Relaxed surfaces of Re7W (Fm-3m)

Miller indices refer to the conventional cell with roughly a = 7.8 Å. A slab's termination, or an adsorbate's site, needn't be the most stable one. Unless it was free, the lattice is the bulk crystal's, which may come from another functional.

A (111) slab (21 Re and 3 W atoms), relaxed in r2SCAN with the first 8 atoms held:
24
Lattice="5.5242 0 0 -2.7621 4.7841 0 0 0 26.0163" pbc="T T F"
Re 0 1.595 11.881
W 2.762 1.595 11.881
Re -1.381 3.987 11.881
Re 1.381 3.987 11.881
Re 1.381 0.797 14.136
Re 4.143 0.797 14.136
Re 0 3.189 14.136
Re 2.762 3.189 14.136
W 0 3.189 7.41
Re 1.381 0.798 7.473
Re 4.143 0.798 7.473
Re 2.762 3.189 7.473
Re 0 0 9.628
Re -1.378 2.394 9.588
Re 1.378 2.394 9.588
Re 0 4.781 9.588
W 0 0 16.394
Re -1.371 2.398 16.431
Re 1.371 2.398 16.431
Re 0 4.772 16.431
Re 2.762 1.595 18.525
Re 0 1.6 18.563
Re -1.376 3.984 18.563
Re 1.376 3.984 18.563

A (110) slab (28 Re and 4 W atoms), relaxed in r2SCAN with the first 16 atoms held:
32
Lattice="5.5242 0 0 0 7.8125 0 0 0 24.4074" pbc="T T F"
Re 1.381 1.953 10.132
Re 4.143 1.953 10.132
Re 1.381 5.859 10.132
Re 4.143 5.859 10.132
Re 0 0 11.513
W 2.762 0 11.513
Re 0 3.906 11.513
Re 2.762 3.906 11.513
Re 1.381 1.953 12.894
Re 4.143 1.953 12.894
Re 1.381 5.859 12.894
Re 4.143 5.859 12.894
Re 0 0 14.275
Re 2.762 0 14.275
W 0 3.906 14.275
Re 2.762 3.906 14.275
Re 1.385 1.929 7.6
Re 4.14 1.929 7.6
Re 1.385 5.884 7.6
Re 4.14 5.884 7.6
Re 0 0 8.741
Re 2.762 0 8.667
W 0 3.906 8.729
Re 2.762 3.906 8.699
Re 1.38 1.942 15.696
Re 4.144 1.942 15.696
Re 1.38 5.87 15.696
Re 4.144 5.87 15.696
Re 0 0 16.82
Re 0 3.906 16.813
Re 2.762 3.906 16.773
W 2.762 0 16.86

A (331) slab (42 Re and 6 W atoms), relaxed in r2SCAN with the first 20 atoms held:
48
Lattice="5.5242 0 0 2.7621 12.0398 0 0 0 25.4938" pbc="T T F"
Re 1.381 2.852 10.955
Re 4.143 2.852 10.955
Re 2.762 8.871 10.955
Re 5.524 8.871 10.955
Re 2.762 5.069 11.851
W 5.524 5.069 11.851
Re 4.143 11.089 11.851
Re 6.905 11.089 11.851
Re 2.762 1.267 12.747
Re 5.524 1.267 12.747
Re 4.143 7.287 12.747
Re 6.905 7.287 12.747
Re 1.381 3.485 13.643
Re 4.143 3.485 13.643
W 2.762 9.505 13.643
Re 5.524 9.505 13.643
Re 2.762 5.703 14.539
Re 5.524 5.703 14.539
Re 4.143 11.723 14.539
Re 6.905 11.723 14.539
Re 2.762 0.126 7.552
Re 5.524 0.109 7.572
Re 1.373 2.234 8.365
Re 4.152 2.234 8.365
W 2.763 8.279 8.492
Re 5.525 8.291 8.528
Re 4.143 10.482 9.1
Re 6.906 10.482 9.1
Re 5.524 4.376 9.242
Re 2.763 4.377 9.303
W 2.763 0.633 10.049
Re 5.525 0.657 10.03
Re 4.141 6.609 10.012
Re 6.908 6.608 10.012
W 2.762 1.954 15.468
Re 5.524 1.95 15.497
Re 4.141 7.907 15.474
Re 6.907 7.907 15.475
Re 1.379 4.184 16.224
Re 4.145 4.184 16.225
Re 5.525 10.107 16.347
Re 2.763 10.116 16.438
Re 1.377 0.245 16.971
Re 4.147 0.246 16.971
Re 2.763 6.348 17.126
W 5.525 6.313 17.171
Re 4.136 8.465 17.939
Re 6.915 8.465 17.94

A (211) slab (49 Re and 7 W atoms), relaxed in r2SCAN with the first 20 atoms held:
56
Lattice="5.5242 0 0 0 13.5316 0 0 0 25.903" pbc="T T F"
Re 0 4.511 11.357
Re 2.762 4.511 11.357
Re 0 11.276 11.357
W 2.762 11.276 11.357
Re 1.381 2.255 12.154
Re 4.143 2.255 12.154
Re 1.381 9.021 12.154
Re 4.143 9.021 12.154
Re 0 0 12.951
Re 2.762 0 12.951
W 0 6.766 12.951
Re 2.762 6.766 12.951
Re 1.381 4.511 13.749
Re 4.143 4.511 13.749
Re 1.381 11.276 13.749
Re 4.143 11.276 13.749
Re 0 2.255 14.546
W 2.762 2.255 14.546
Re 0 9.021 14.546
Re 2.762 9.021 14.546
Re 1.393 2.309 7.573
Re 4.131 2.309 7.573
Re 0 0.039 8.277
Re 2.762 0.066 8.311
W 2.762 6.746 8.351
Re 0 6.829 8.375
Re 1.36 4.525 8.967
Re 4.164 4.525 8.967
Re 1.369 11.323 9.031
Re 4.155 11.323 9.031
Re 2.762 9.061 9.694
W 0 2.227 9.805
Re 2.762 2.233 9.807
Re 0 9.039 9.764
Re 1.379 13.507 10.534
Re 4.145 13.507 10.534
Re 1.391 6.772 10.586
Re 4.133 6.772 10.586
Re 1.37 13.517 15.316
Re 4.154 13.517 15.316
Re 1.388 6.776 15.38
Re 4.136 6.776 15.38
Re 0 4.527 16.098
Re 2.762 4.543 16.142
Re 2.762 11.211 16.176
W 0 11.29 16.236
Re 1.367 8.959 16.848
Re 4.157 8.959 16.848
Re 1.413 2.219 16.96
Re 4.111 2.219 16.96
Re 2.762 13.392 17.495
Re 0 0.147 17.572
Re 0 6.69 17.622
W 2.762 6.735 17.672
Re 1.381 4.443 18.334
Re 4.143 4.443 18.334
